Relaxed crystal structures

KMnTe2 (I-4m2), relaxed in r2SCANh:
{"group": "I-4m2", "cell": {"a": 4.28, "c": 14.885}, "sites": [["K", "2a", 0, 0, 0], ["Mn", "2c", 0, 0.5, 0.25], ["Te", "4e", 0, 0, 0.3587]]}

LiMnSe2 (Fd-3m), relaxed in r2SCAN:
{"group": "Fd-3m", "origin": 2, "cell": {"a": 10.639}, "sites": [["Li", "16c", 0, 0, 0], ["Mn", "16d", 0.5, 0.5, 0.5], ["Se", "32e", 0.2552, 0.2552, 0.2552]]}

NaMnSe2 (Fd-3m), relaxed in r2SCAN:
{"group": "Fd-3m", "origin": 2, "cell": {"a": 11.063}, "sites": [["Na", "16c", 0, 0, 0], ["Mn", "16d", 0.5, 0.5, 0.5], ["Se", "32e", 0.2625, 0.2625, 0.2625]]}

LiMnTe2 (Fd-3m), relaxed in r2SCAN:
{"group": "Fd-3m", "origin": 2, "cell": {"a": 11.537}, "sites": [["Li", "16c", 0, 0, 0], ["Mn", "16d", 0.5, 0.5, 0.5], ["Te", "32e", 0.255, 0.255, 0.255]]}

LiMnSe2 (Pnnm), relaxed in r2SCAN:
{"group": "Pnnm", "cell": {"a": 6.279, "b": 6.731, "c": 3.623}, "sites": [["Mn", "2a", 0, 0, 0], ["Li", "2d", 0.5, 0, 0], ["Se", "4g", 0.2875, 0.3396, 0]]}

LiMnTe2 (Pbcn), relaxed in r2SCAN:
{"group": "Pbcn", "cell": {"a": 6.469, "b": 8.178, "c": 7.113}, "sites": [["Mn", "4c", 0, 0.1273, 0.25], ["Li", "4c", 0, 0.6171, 0.25], ["Te", "8d", 0.2663, 0.3738, 0.4197]]}

LiMnSe2 (Pbcn), relaxed in r2SCAN:
{"group": "Pbcn", "cell": {"a": 6.158, "b": 7.426, "c": 6.423}, "sites": [["Mn", "4c", 0, 0.1289, 0.25], ["Li", "4c", 0, 0.6187, 0.25], ["Se", "8d", 0.267, 0.3748, 0.42]]}

LiMnPo2 (Pnnm), relaxed in r2SCAN:
{"group": "Pnnm", "cell": {"a": 6.658, "b": 7.537, "c": 4.212}, "sites": [["Mn", "2a", 0, 0, 0], ["Li", "2d", 0.5, 0, 0], ["Po", "4g", 0.2799, 0.3352, 0]]}

LiMnTe2 (P-31m), relaxed in r2SCAN:
{"group": "P-31m", "cell": {"a": 7.113, "c": 6.401}, "sites": [["Mn", "1a", 0, 0, 0], ["Mn", "2d", "1/3", "2/3", 0.5], ["Li", "1b", 0, 0, 0.5], ["Li", "2c", "1/3", "2/3", 0], ["Te", "6k", 0.3346, 0, 0.2554]]}

LiMnO2 (Pmmn), relaxed in r2SCANh:
{"group": "Pmmn", "origin": 2, "cell": {"a": 2.792, "b": 4.562, "c": 5.703}, "sites": [["Li", "2a", 0.25, 0.25, 0.1173], ["Mn", "2a", 0.25, 0.25, 0.6352], ["O", "2b", 0.25, 0.75, 0.1411], ["O", "2b", 0.25, 0.75, 0.5997]]}

LiMnSe2 (P-31m), relaxed in r2SCAN:
{"group": "P-31m", "cell": {"a": 6.428, "c": 6.125}, "sites": [["Mn", "1a", 0, 0, 0], ["Mn", "2d", "1/3", "2/3", 0.5], ["Li", "1b", 0, 0, 0.5], ["Li", "2c", "1/3", "2/3", 0], ["Se", "6k", 0.3366, 0, 0.2592]]}
